Relaxed structures from a DFT study of the aqueous cleavage of the Ge-Si bond of Ge(SiH3)(OH)2-SiH3 (a cluster model of SiGe) by water (helped by NH3); 3 further explicit waters

They can include metastable forms and fragments. Learned potentials proposed many of the starting structures.

The reactants' complex (1 Ge, 19 H, 1 N, 6 O and 2 Si atoms, singlet), relaxed in B3LYP-D4 in a continuum of water:
29
pbc="F F F"
O -0.587 0.218 1.32
Ge -0.865 1.289 -0.123
O -0.366 0.322 -1.598
Si -3.246 1.607 -0.181
Si 0.719 3.097 -0.109
O 1.789 -2.875 0.155
N 2.028 0.167 2.028
O -0.898 -2.45 0.753
O -1.903 -1.954 -1.725
O 2.136 -0.715 -1.49
H 0.391 0.209 1.596
H -0.952 -0.467 -1.727
H -3.666 2.421 0.986
H -3.624 2.302 -1.436
H -3.905 0.278 -0.128
H 0.663 3.793 1.201
H 0.394 4.054 -1.196
H 2.078 2.541 -0.324
H 1.96 -2.109 -0.452
H 1.973 -3.663 -0.377
H 2.636 0.305 1.218
H 2.267 -0.746 2.422
H 2.296 0.867 2.723
H -0.842 -1.496 1.01
H 0.038 -2.686 0.55
H -1.61 -2.217 -0.812
H -2.849 -1.761 -1.641
H 1.235 -0.299 -1.531
H 2.71 -0.032 -1.112

The products' complex (1 Ge, 19 H, 1 N, 6 O and 2 Si atoms, singlet), relaxed in B3LYP-D4 in a continuum of water:
29
pbc="F F F"
O -0.481 0.828 -0.129
Ge 0.842 0.3 -1.216
O 2.268 1.301 -0.834
Si 0.273 0.342 -3.541
Si -1.74 -1.78 1.707
O 2.671 1.27 1.867
N -2.913 0.581 -1.242
O -0.015 1.829 2.327
O 2.628 -1.507 1.787
O 1.366 -1.352 -0.643
H -1.409 0.733 -0.545
H 2.455 1.327 0.144
H 1.476 -0.011 -4.33
H -0.803 -0.655 -3.751
H -0.202 1.703 -3.881
H -2.329 -2.902 2.485
H -1.507 -2.236 0.315
H -0.459 -1.381 2.333
H 1.753 1.506 2.138
H 2.71 0.288 1.949
H -3.08 -0.375 -1.564
H 0.663 -2.016 -0.738
H -3.066 1.195 -2.046
H -3.65 0.794 -0.565
H -0.197 2.78 2.299
H 3.502 -1.897 1.634
H 2.187 -1.513 0.902
H -0.252 1.494 1.423
H -2.689 -0.643 1.714

An intermediate (1 Ge, 19 H, 1 N, 6 O and 2 Si atoms, singlet), relaxed in B3LYP-D4 in a continuum of water:
29
pbc="F F F"
O -1.954 -0.305 -1.29
Ge -1.276 0.109 0.581
O -0.373 0.725 2.258
Si 0 -1.927 0.637
Si -3.448 0.397 1.563
O 2.506 -0.476 -2.445
N 2.207 1.446 -0.373
O 2.269 0.582 2.327
O -0.112 -0.701 -3.131
O -0.565 1.622 -0.239
H -2.569 -1.054 -1.276
H -0.599 1.645 2.466
H -0.77 -3.029 0
H 0.344 -2.341 2.024
H 1.269 -1.756 -0.117
H -3.588 -0.485 2.754
H -4.563 0.091 0.627
H -3.594 1.806 2.02
H 2.781 -1.323 -2.065
H 1.549 -0.601 -2.68
H 1.171 1.62 -0.378
H 2.445 1.076 0.573
H 2.718 2.315 -0.551
H 2.514 -0.314 2.598
H 1.263 0.606 2.347
H -0.317 -1.549 -3.552
H -0.821 -0.579 -2.422
H 2.426 0.742 -1.112
H -0.915 1.661 -1.143

An intermediate (1 Ge, 19 H, 1 N, 6 O and 2 Si atoms, singlet), relaxed in B3LYP-D4 in a continuum of water:
29
pbc="F F F"
O -2.018 1.165 0.249
Ge -1.103 -0.27 0.816
O -0.16 0.259 2.283
Si -2.567 -2.127 1.165
Si -0.01 -3.59 -1.473
O 2.862 0.185 0.14
N 1.577 2.347 1.452
O -0.229 3.13 -0.592
O 0.623 1.263 -2.357
O 0.25 -0.556 -0.34
H -1.433 1.915 -0.018
H -0.734 0.418 3.05
H -3.151 -2.508 -0.14
H -1.772 -3.23 1.747
H -3.628 -1.695 2.108
H 1.104 -4.146 -2.356
H -1.179 -3.947 -2.385
H -0.124 -4.784 -0.531
H 3.259 0.333 -0.731
H 1.95 -0.144 -0.049
H 1.008 2.85 0.741
H 2.05 3.005 2.078
H 2.262 1.732 0.965
H 0.94 1.715 1.98
H 0.084 2.581 -1.357
H 0.451 0.55 -1.693
H 0.005 1.088 -3.082
H -0.517 3.978 -0.96
H 0.199 -1.517 -0.712
